Relaxed structures: P-31m Ta2N(10-10) on F-43m ZnS(110)

3 cells of Ta2N(10-10) on 4 of ZnS(110), with [1-210] along [001]; the film is strained by +2.9% and +1.7% in the plane and −2.0% along its normal. The learned potential PET-MAD placed the film on the substrate, for up to three pairs of terminations. DFT then relaxed up to 6 Å on each side of the interface, with the rest of the substrate held and the rest of the film rigid, and the same atoms of each slab alone.

The strained slab of P-31m Ta2N(10-10) alone (27 N and 54 Ta atoms), relaxed in r2SCAN+rVV10:
81
Lattice="0 5.3705 0 -15.19 0 0 0 0 25.6" pbc="T T F"
N -11.558 4.354 6.901
N -6.495 4.355 6.902
N -1.432 4.355 6.902
Ta -10.489 0.681 6.984
Ta -5.426 0.681 6.983
Ta -0.363 0.681 6.983
Ta -12.627 2.657 6.984
Ta -7.564 2.657 6.984
Ta -2.5 2.657 6.984
N -14.09 1.669 8.194
N -9.027 1.669 8.194
N -3.963 1.669 8.194
Ta -10.235 3.449 8.287
Ta -5.172 3.449 8.287
Ta -0.109 3.449 8.287
Ta -12.882 5.259 8.287
Ta -7.819 5.259 8.287
Ta -2.755 5.259 8.287
Ta -10.294 0.792 9.778
Ta -5.23 0.792 9.778
Ta -0.167 0.792 9.778
Ta -12.823 2.545 9.777
Ta -7.76 2.545 9.777
Ta -2.696 2.545 9.778
N -11.558 4.354 9.806
N -6.495 4.354 9.806
N -1.432 4.354 9.806
N -11.558 1.669 11.317
N -6.495 1.669 11.317
N -1.431 1.669 11.317
Ta -10.291 3.463 11.303
Ta -5.227 3.463 11.303
Ta -0.164 3.463 11.303
Ta -12.825 5.245 11.303
Ta -7.762 5.245 11.303
Ta -2.699 5.246 11.303
Ta -10.27 0.757 12.802
Ta -5.207 0.757 12.802
Ta -0.143 0.757 12.802
Ta -12.848 2.579 12.801
Ta -7.785 2.579 12.801
Ta -2.722 2.579 12.801
N -14.088 4.353 12.8
N -9.024 4.353 12.8
N -3.961 4.353 12.8
N -11.555 1.671 14.279
N -6.492 1.671 14.279
N -1.429 1.671 14.279
Ta -10.291 3.468 14.282
Ta -5.228 3.468 14.282
Ta -0.164 3.468 14.282
Ta -12.82 5.239 14.28
Ta -7.757 5.239 14.28
Ta -2.693 5.239 14.28
Ta -10.288 0.795 15.797
Ta -5.225 0.795 15.797
Ta -0.162 0.795 15.797
Ta -12.826 2.543 15.795
Ta -7.763 2.543 15.795
Ta -2.7 2.543 15.795
N -11.555 4.353 15.791
N -6.492 4.353 15.791
N -1.429 4.353 15.791
Ta -10.236 3.43 17.282
Ta -5.173 3.43 17.282
Ta -0.109 3.43 17.282
Ta -12.879 5.269 17.278
Ta -7.815 5.269 17.278
Ta -2.752 5.269 17.278
N -14.086 1.664 17.385
N -9.023 1.664 17.385
N -3.959 1.664 17.385
Ta -10.525 0.707 18.609
Ta -5.462 0.707 18.609
Ta -0.398 0.707 18.609
Ta -12.583 2.623 18.602
Ta -7.519 2.623 18.602
Ta -2.456 2.623 18.602
N -11.558 4.354 18.74
N -6.495 4.354 18.74
N -1.432 4.354 18.74
